Relaxed surfaces of Y4RhSe3 (I-43m)

Miller indices refer to the conventional cell with roughly a = 11.6 Å. A slab's termination, or an adsorbate's site, needn't be the most stable one. Unless it was free, the lattice is the bulk crystal's, which may come from another functional.

A (100) slab (8 Rh, 24 Se and 32 Y atoms), relaxed in RPBE:
64
Lattice="11.7187 0 0 0 11.7187 0 0 0 24.5289" pbc="T T F"
Se 4.297 4.297 7.633
Se 7.422 7.422 7.633
Rh 1.4 1.4 7.827
Se 7.221 1.556 7.82
Se 10.162 4.497 7.82
Se 1.556 7.221 7.82
Se 4.497 10.162 7.82
Rh 10.319 10.319 7.827
Y 4.164 1.371 7.951
Y 10.347 1.372 7.979
Y 1.371 4.164 7.951
Y 10.348 7.555 7.951
Y 1.372 10.347 7.979
Y 7.555 10.348 7.951
Y 7.232 4.487 8.311
Y 4.487 7.232 8.311
Y 1.409 1.409 10.548
Y 10.31 10.31 10.548
Y 4.308 4.308 10.721
Y 7.41 7.41 10.721
Se 4.33 1.26 10.771
Y 7.231 1.819 10.839
Se 1.26 4.33 10.771
Y 9.899 4.487 10.839
Y 1.819 7.231 10.839
Se 10.459 7.389 10.771
Y 4.487 9.899 10.839
Se 7.389 10.459 10.771
Se 10.182 1.536 10.924
Se 1.536 10.182 10.924
Rh 7.096 4.623 11.014
Rh 4.623 7.096 11.014
Rh 4.623 4.623 13.514
Rh 7.096 7.096 13.514
Se 1.536 1.536 13.605
Se 10.182 10.182 13.605
Y 4.487 1.819 13.69
Y 1.819 4.487 13.69
Y 9.899 7.231 13.69
Y 7.231 9.899 13.69
Se 7.389 1.26 13.758
Y 7.41 4.308 13.808
Se 10.459 4.33 13.758
Se 1.26 7.389 13.758
Y 4.308 7.41 13.808
Se 4.33 10.459 13.758
Y 10.31 1.409 13.981
Y 1.409 10.31 13.981
Y 4.487 4.487 16.218
Y 7.232 7.232 16.218
Y 1.372 1.372 16.55
Y 7.555 1.371 16.578
Y 10.348 4.164 16.578
Y 1.371 7.555 16.578
Y 4.164 10.348 16.578
Y 10.347 10.347 16.55
Rh 10.319 1.4 16.702
Se 4.497 1.556 16.709
Se 1.556 4.497 16.709
Se 10.162 7.221 16.709
Se 7.221 10.162 16.709
Rh 1.4 10.319 16.702
Se 7.422 4.297 16.896
Se 4.297 7.422 16.896

A (100) slab with N added as an adsorbate (1 N, 8 Rh, 24 Se and 32 Y atoms), relaxed in RPBE with the first 32 atoms held:
65
Lattice="11.7187 0 0 0 11.7187 0 0 0 24.5289" pbc="T T F"
Se 4.297 4.297 6.383
Se 7.422 7.422 6.383
Rh 1.4 1.4 6.577
Se 7.221 1.556 6.57
Se 10.162 4.497 6.57
Se 1.556 7.221 6.57
Se 4.497 10.162 6.57
Rh 10.319 10.319 6.577
Y 4.164 1.371 6.701
Y 10.347 1.372 6.729
Y 1.371 4.164 6.701
Y 10.348 7.555 6.701
Y 1.372 10.347 6.729
Y 7.555 10.348 6.701
Y 7.232 4.487 7.061
Y 4.487 7.232 7.061
Y 1.409 1.409 9.298
Y 10.31 10.31 9.298
Se 4.33 1.26 9.521
Se 1.26 4.33 9.521
Y 4.308 4.308 9.471
Y 7.41 7.41 9.471
Se 10.459 7.389 9.521
Se 7.389 10.459 9.521
Y 7.231 1.819 9.589
Y 9.899 4.487 9.589
Y 1.819 7.231 9.589
Y 4.487 9.899 9.589
Se 10.182 1.536 9.674
Se 1.536 10.182 9.674
Rh 7.096 4.623 9.764
Rh 4.623 7.096 9.764
Rh 4.594 4.594 12.276
Rh 7.125 7.125 12.276
Se 1.49 1.49 12.414
Y 4.459 1.807 12.445
Y 1.807 4.459 12.445
Y 9.912 7.259 12.445
Y 7.259 9.912 12.445
Se 10.229 10.229 12.414
Se 7.351 1.272 12.504
Se 10.447 4.368 12.504
Se 1.272 7.351 12.504
Se 4.368 10.447 12.504
Y 7.382 4.336 12.564
Y 4.336 7.382 12.564
Y 10.241 1.478 12.732
Y 1.478 10.241 12.732
Y 4.472 4.472 14.989
Y 7.247 7.247 14.989
Y 7.554 1.421 15.317
Y 10.298 4.165 15.317
Y 1.421 7.554 15.317
Y 4.165 10.298 15.317
Rh 10.285 1.434 15.421
Y 1.459 1.459 15.389
Rh 1.434 10.285 15.421
Y 10.26 10.26 15.389
Se 4.506 1.534 15.483
Se 1.534 4.506 15.483
Se 10.185 7.213 15.483
Se 7.213 10.185 15.483
Se 7.377 4.342 15.674
Se 4.342 7.377 15.674
N 0 0 16.065

A (100) slab with N added as an adsorbate (1 N, 8 Rh, 24 Se and 32 Y atoms), relaxed in RPBE with the first 32 atoms held:
65
Lattice="11.7187 0 0 0 11.7187 0 0 0 24.5289" pbc="T T F"
Se 4.297 4.297 6.383
Se 7.422 7.422 6.383
Rh 1.4 1.4 6.577
Se 7.221 1.556 6.57
Se 10.162 4.497 6.57
Se 1.556 7.221 6.57
Se 4.497 10.162 6.57
Rh 10.319 10.319 6.577
Y 4.164 1.371 6.701
Y 10.347 1.372 6.729
Y 1.371 4.164 6.701
Y 10.348 7.555 6.701
Y 1.372 10.347 6.729
Y 7.555 10.348 6.701
Y 7.232 4.487 7.061
Y 4.487 7.232 7.061
Y 1.409 1.409 9.298
Y 10.31 10.31 9.298
Se 4.33 1.26 9.521
Se 1.26 4.33 9.521
Y 4.308 4.308 9.471
Y 7.41 7.41 9.471
Se 10.459 7.389 9.521
Se 7.389 10.459 9.521
Y 7.231 1.819 9.589
Y 9.899 4.487 9.589
Y 1.819 7.231 9.589
Y 4.487 9.899 9.589
Se 10.182 1.536 9.674
Se 1.536 10.182 9.674
Rh 7.096 4.623 9.764
Rh 4.623 7.096 9.764
Se 1.559 1.579 12.301
Rh 4.659 4.598 12.25
Rh 7.121 7.06 12.25
Se 10.14 10.159 12.301
Y 4.513 1.795 12.429
Y 1.85 4.539 12.428
Y 9.924 7.205 12.429
Y 7.18 9.869 12.428
Se 7.408 1.236 12.526
Y 7.443 4.276 12.546
Se 10.482 4.311 12.526
Y 4.341 7.377 12.561
Se 1.308 7.461 12.595
Se 4.258 10.41 12.595
Y 10.343 1.376 12.784
Y 1.317 10.402 12.761
Y 4.538 4.426 14.956
Y 7.293 7.18 14.956
Y 1.553 1.612 15.173
Y 10.107 10.166 15.173
Y 7.629 1.354 15.345
Y 10.365 4.089 15.345
Rh 10.455 1.264 15.408
Se 4.522 1.5 15.476
Se 1.59 4.541 15.513
Se 10.219 7.197 15.476
Y 1.514 7.582 15.473
Se 7.178 10.129 15.513
Y 4.137 10.204 15.473
Rh 0.973 10.746 15.474
Se 7.454 4.265 15.637
Se 4.459 7.26 15.613
N 2.254 9.465 16.187

A (100) slab with N added as an adsorbate (1 N, 8 Rh, 24 Se and 32 Y atoms), relaxed in RPBE with the first 32 atoms held:
65
Lattice="11.7187 0 0 0 11.7187 0 0 0 24.5289" pbc="T T F"
Se 4.297 4.297 6.383
Se 7.422 7.422 6.383
Rh 1.4 1.4 6.577
Se 7.221 1.556 6.57
Se 10.162 4.497 6.57
Se 1.556 7.221 6.57
Se 4.497 10.162 6.57
Rh 10.319 10.319 6.577
Y 4.164 1.371 6.701
Y 10.347 1.372 6.729
Y 1.371 4.164 6.701
Y 10.348 7.555 6.701
Y 1.372 10.347 6.729
Y 7.555 10.348 6.701
Y 7.232 4.487 7.061
Y 4.487 7.232 7.061
Y 1.409 1.409 9.298
Y 10.31 10.31 9.298
Se 4.33 1.26 9.521
Se 1.26 4.33 9.521
Y 4.308 4.308 9.471
Y 7.41 7.41 9.471
Se 10.459 7.389 9.521
Se 7.389 10.459 9.521
Y 7.231 1.819 9.589
Y 9.899 4.487 9.589
Y 1.819 7.231 9.589
Y 4.487 9.899 9.589
Se 10.182 1.536 9.674
Se 1.536 10.182 9.674
Rh 7.096 4.623 9.764
Rh 4.623 7.096 9.764
Rh 4.674 4.644 12.248
Rh 7.067 7.09 12.275
Se 1.07 7.425 12.344
Se 1.562 1.513 12.394
Y 9.865 7.211 12.435
Y 7.261 9.886 12.437
Se 10.205 10.188 12.361
Se 7.418 1.266 12.505
Y 4.521 1.852 12.454
Se 10.462 4.311 12.528
Y 1.839 4.53 12.521
Se 4.373 10.509 12.502
Y 7.412 4.31 12.583
Y 4.265 7.49 12.61
Y 10.346 1.399 12.743
Y 1.459 10.252 12.742
N 3.264 5.769 13.699
Y 7.309 7.232 15.013
Y 4.469 4.544 15.078
Y 1.885 7.037 15.066
Y 1.405 1.237 15.325
Y 7.579 1.354 15.325
Y 10.434 10.237 15.273
Y 4.271 10.25 15.331
Rh 10.343 1.32 15.449
Y 10.37 4.138 15.359
Se 10.28 7.173 15.405
Rh 1.511 10.138 15.402
Se 7.329 10.163 15.43
Se 4.534 1.49 15.459
Se 7.464 4.265 15.655
Se 1.493 4.202 15.868
Se 4.579 7.458 16.146

A (100) slab (8 Rh, 24 Se and 32 Y atoms), relaxed in r2SCAN:
64
Lattice="11.5903 0 0 0 11.5903 0 0 0 24.3748" pbc="T T F"
Se 4.257 4.257 7.636
Se 7.333 7.333 7.636
Rh 1.384 1.384 7.824
Se 7.142 1.535 7.806
Se 10.055 4.448 7.806
Se 1.535 7.142 7.806
Se 4.448 10.055 7.806
Rh 10.206 10.206 7.824
Y 10.241 1.349 7.91
Y 4.092 1.355 7.885
Y 1.355 4.092 7.885
Y 10.235 7.499 7.885
Y 1.349 10.241 7.91
Y 7.499 10.235 7.885
Y 7.161 4.43 8.259
Y 4.43 7.161 8.259
Y 1.392 1.392 10.521
Y 10.198 10.198 10.521
Se 4.283 1.257 10.701
Se 1.257 4.283 10.701
Y 4.279 4.279 10.683
Y 7.311 7.311 10.683
Se 10.334 7.307 10.701
Se 7.307 10.334 10.701
Y 7.155 1.78 10.781
Y 9.81 4.435 10.781
Y 1.78 7.155 10.781
Y 4.435 9.81 10.781
Se 10.072 1.519 10.852
Rh 7.046 4.544 10.926
Rh 4.544 7.046 10.926
Se 1.519 10.072 10.852
Rh 4.544 4.544 13.448
Rh 7.046 7.046 13.448
Se 1.519 1.519 13.523
Se 10.072 10.072 13.523
Y 4.435 1.78 13.593
Y 1.78 4.435 13.593
Y 9.81 7.155 13.593
Y 7.155 9.81 13.593
Se 7.307 1.257 13.674
Y 7.311 4.279 13.692
Se 10.334 4.283 13.674
Se 1.257 7.307 13.674
Y 4.279 7.311 13.692
Se 4.283 10.334 13.674
Y 10.198 1.392 13.854
Y 1.392 10.198 13.854
Y 4.43 4.43 16.116
Y 7.161 7.161 16.116
Y 1.349 1.349 16.465
Y 7.499 1.355 16.49
Y 10.235 4.092 16.49
Y 1.355 7.499 16.49
Y 4.092 10.235 16.49
Y 10.241 10.241 16.465
Rh 10.206 1.384 16.551
Se 4.448 1.535 16.569
Se 1.535 4.448 16.569
Se 10.055 7.142 16.569
Se 7.142 10.055 16.569
Rh 1.384 10.206 16.551
Se 7.333 4.257 16.739
Se 4.257 7.333 16.739

A (100) slab (8 Rh, 24 Se and 32 Y atoms), relaxed in r2SCAN:
64
Lattice="11.5903 0 0 0 11.5903 0 0 0 24.6747" pbc="T T F"
Se 4.308 1.34 7.819
Se 1.34 4.308 7.819
Se 10.25 7.282 7.819
Se 7.282 10.25 7.819
Se 10.173 1.417 8.016
Rh 7.265 4.325 8.012
Rh 4.325 7.265 8.012
Se 1.417 10.173 8.016
Y 7.228 1.653 8.133
Y 9.937 4.363 8.133
Y 1.653 7.228 8.133
Y 4.363 9.937 8.133
Y 1.474 1.474 8.189
Y 4.423 4.423 8.189
Y 7.167 7.167 8.189
Y 10.116 10.116 8.189
Y 7.245 4.345 10.734
Y 4.345 7.245 10.734
Y 4.411 1.699 10.82
Y 1.699 4.411 10.82
Y 9.892 7.179 10.82
Y 7.179 9.892 10.82
Se 7.308 1.3 10.937
Se 1.514 1.514 10.926
Se 10.29 4.283 10.937
Rh 4.439 4.439 10.876
Rh 7.151 7.151 10.876
Se 1.3 7.308 10.937
Se 10.077 10.077 10.926
Se 4.283 10.29 10.937
Y 10.207 1.384 11.071
Y 1.384 10.207 11.071
Y 4.412 4.412 13.603
Y 7.179 7.179 13.603
Se 4.495 1.513 13.738
Se 7.309 4.281 13.749
Se 1.513 4.495 13.738
Se 10.078 7.095 13.738
Se 4.281 7.309 13.749
Se 7.095 10.078 13.738
Rh 10.234 1.356 13.799
Rh 1.356 10.234 13.799
Y 1.45 1.45 13.94
Y 7.494 1.384 13.855
Y 10.207 4.097 13.855
Y 1.384 7.494 13.855
Y 10.14 10.14 13.94
Y 4.097 10.207 13.855
Y 4.142 1.433 16.541
Y 10.218 1.372 16.486
Y 1.433 4.142 16.541
Y 7.269 4.321 16.485
Y 4.321 7.269 16.485
Y 10.158 7.448 16.541
Y 1.372 10.218 16.486
Y 7.448 10.158 16.541
Rh 1.47 1.47 16.663
Se 4.378 4.378 16.659
Se 7.212 7.212 16.659
Rh 10.121 10.121 16.663
Se 7.135 1.487 16.856
Se 10.103 4.455 16.856
Se 1.487 7.135 16.856
Se 4.455 10.103 16.856

A (310) slab (12 Rh, 36 Se and 48 Y atoms), relaxed in r2SCAN:
96
Lattice="11.5903 0 0 -5.7951 18.3258 0 0 0 28.5273" pbc="T T F"
Se 1.32 7.59 7.501
Y -1.227 7.56 8.403
Se -1.65 10.369 8.585
Se 4.251 10.289 8.73
Y 7.05 10.675 8.909
Y 1.416 9.959 9.037
Se 1.335 3.449 9.455
Se 1.298 12.849 9.641
Rh 7.144 13.061 9.741
Y -1.694 13.014 9.78
Y 4.371 13.013 9.815
Y -1.188 4.177 10.035
Y 1.802 6.262 10.034
Se 4.742 6.422 10.42
Rh 4.386 15.588 10.617
Se -1.346 15.722 10.625
Y -4.439 15.549 10.688
Y 1.673 15.53 10.687
Rh -1.106 6.646 10.872
Y 7.575 6.607 10.887
Rh 1.245 8.819 11.44
Y 4.036 9.058 11.363
Se 7.056 9.343 11.446
Se 1.542 18.315 11.443
Y -1.528 9.333 11.481
Se 1.528 0.061 11.582
Y 4.436 18.052 11.587
Y -1.373 18.259 11.978
Y 1.457 3.033 12.246
Se 4.346 2.816 12.326
Y 1.348 11.561 12.32
Y 7.172 12.088 12.297
Se 10.02 2.565 12.432
Se 4.253 11.831 12.502
Se -1.511 12.146 12.456
Rh 1.254 5.77 12.897
Y 7.142 2.432 13.033
Y 4.052 5.589 13.08
Y 4.374 14.694 13.182
Se 1.494 14.507 13.309
Se 7.07 5.337 13.443
Y -1.519 5.448 13.37
Se -4.3 14.705 13.502
Y -1.373 14.96 13.522
Rh -1.324 8.147 13.986
Y 1.47 8.273 14.131
Y 7.528 8.2 14.181
Se 4.495 8.289 14.198
Se 4.495 17.367 14.329
Y -4.062 17.457 14.346
Y 1.47 17.383 14.396
Rh -1.324 17.509 14.542
Y -1.373 10.696 15.005
Se 7.291 10.951 15.025
Se 1.275 1.993 15.085
Y 4.277 1.882 15.158
Se 1.494 11.149 15.218
Y 4.374 10.962 15.345
Y 9.847 1.741 15.447
Y 1.347 4.898 15.494
Rh 7.049 1.56 15.63
Se 4.253 13.825 16.025
Se 4.225 4.765 16.095
Se -1.511 13.51 16.071
Se 10.142 4.515 16.201
Y 7.172 13.568 16.23
Y 1.348 14.096 16.207
Y 7.253 4.298 16.282
Y -1.373 7.397 16.549
Se 7.323 7.27 16.946
Y 4.436 7.604 16.941
Y -1.528 16.324 17.047
Se 1.542 7.341 17.084
Se -4.534 16.313 17.082
Rh 1.245 16.837 17.088
Y 4.036 16.598 17.165
Y 1.779 0.723 17.64
Rh 4.689 0.684 17.656
Y 1.673 10.126 17.84
Y 7.151 10.107 17.84
Se -1.346 9.934 17.902
Rh 4.386 10.068 17.91
Se 10.537 0.908 18.108
Y 7.597 1.069 18.493
Y 4.607 3.154 18.492
Y -1.694 12.642 18.747
Y 4.371 12.643 18.712
Rh 7.144 12.595 18.787
Se 1.298 12.807 18.886
Se 7.131 3.881 19.072
Y 1.416 15.697 19.49
Y -4.54 14.981 19.618
Se 4.251 15.367 19.797
Se -1.65 15.287 19.942
Y -1.227 18.097 20.124
Se 1.32 18.066 21.026

A (411) slab (16 Rh, 48 Se and 64 Y atoms), relaxed in r2SCAN with the first 52 atoms held:
128
Lattice="16.3911 0 0 -8.1956 17.3854 0 0 0 27.6766" pbc="T T F"
Y 8.196 10.378 11.831
Se 0 1.404 11.898
Rh 8.196 1.767 12.019
Y 0 10.078 12.02
Se 3.911 1.353 12.16
Se 12.48 1.353 12.16
Y -3.792 10.277 12.255
Y 3.792 10.277 12.255
Y 6.057 3.359 12.852
Y 10.334 3.359 12.852
Rh -1.779 12.01 12.972
Rh 1.779 12.01 12.972
Se 6.034 12.012 12.966
Se 10.357 12.012 12.966
Y 1.919 3.267 13.114
Y 14.472 3.267 13.114
Y 8.196 13.996 13.11
Rh 8.196 5.121 13.205
Se 0 5.48 13.339
Y 0 14.11 13.445
Y -3.792 13.808 13.503
Y 3.792 13.808 13.503
Se 3.911 5.355 13.575
Se 12.48 5.355 13.575
Y 6.323 6.986 13.97
Y 10.068 6.986 13.97
Se -6.073 15.788 14.021
Se 6.073 15.788 14.021
Se -2.122 16.139 14.145
Se 2.122 16.139 14.145
Y -1.873 7.563 14.174
Y 1.873 7.563 14.174
Y 8.196 0.719 14.563
Se 8.196 9.131 14.63
Y 0 0.42 14.752
Rh 0 9.494 14.751
Se 4.284 9.08 14.892
Se 12.107 9.08 14.892
Y 3.792 0.618 14.986
Y 12.599 0.618 14.986
Y -2.138 11.086 15.584
Y 2.138 11.086 15.584
Rh 1.779 2.351 15.704
Se 6.034 2.353 15.697
Se 10.357 2.353 15.697
Rh 14.612 2.351 15.704
Y 8.196 4.338 15.842
Y 6.277 10.994 15.846
Y 10.115 10.994 15.846
Rh 0 12.848 15.937
Se 8.196 13.207 16.071
Y 0 4.452 16.177
Y 6.359 5.499 7.931
Y 10.032 5.499 7.931
Se 8.196 7.649 7.891
Se 4.226 7.425 8.014
Se 12.165 7.425 8.014
Se 5.857 0.546 8.627
Se 10.534 0.546 8.627
Y -2.05 9.07 8.813
Y 2.05 9.07 8.813
Y 6.207 9.49 8.824
Y 10.185 9.49 8.824
Se 0 11.051 9.105
Y 8.196 2.159 9.218
Rh 8.196 11.292 9.341
Se -3.931 11.158 9.377
Se 3.931 11.158 9.377
Y 4.491 2.659 9.67
Y 11.9 2.659 9.67
Y 6.246 13.028 10.136
Y 10.145 13.028 10.136
Se 2.158 4.276 10.185
Se 14.233 4.276 10.185
Rh 6.511 4.367 10.264
Rh 9.88 4.367 10.264
Y -1.929 12.913 10.463
Y 1.929 12.913 10.463
Y 0 6.11 10.554
Rh 8.196 14.879 10.598
Se 0 15.089 10.616
Y 4.313 6.138 10.723
Y 12.078 6.138 10.723
Y 8.196 6.546 10.821
Se -3.992 14.928 10.791
Se 3.992 14.928 10.791
Se -2.092 8.038 11.334
Se 2.092 8.038 11.334
Y -6.3 16.625 11.327
Y 6.3 16.625 11.327
Y -1.89 17.159 11.324
Y 1.89 17.159 11.324
Se 6.018 8.45 11.451
Se 10.373 8.45 11.451
Y 3.819 4.194 16.157
Y 12.572 4.194 16.157
Se -4.235 13.037 16.361
Se 4.235 13.037 16.361
Y -1.817 14.932 16.694
Y 1.817 14.932 16.694
Se 6.128 6.103 16.851
Se 10.263 6.103 16.851
Se -2.085 6.433 16.958
Se 2.085 6.433 16.958
Y -6.261 15.139 16.977
Y 6.261 15.139 16.977
Y 0 8.426 17.201
Se 0 16.876 17.289
Y 8.196 8.249 17.505
Se -3.944 16.691 17.539
Se 3.944 16.691 17.539
Y 4.341 8.248 17.574
Y 12.05 8.248 17.574
Rh 8.196 17.036 17.589
Rh 0 2.329 17.859
Y 2.299 1.198 18.226
Y 14.092 1.198 18.226
Rh 6.29 10 18.341
Rh 10.101 10 18.341
Y 0 11.899 18.305
Se -2.191 10.053 18.501
Se 2.191 10.053 18.501
Y -4.522 11.763 18.903
Y 4.522 11.763 18.903
Y 8.196 11.89 18.886
Se -6.196 13.932 19.688
Se 6.196 13.932 19.688
Y 8.196 15.858 19.885
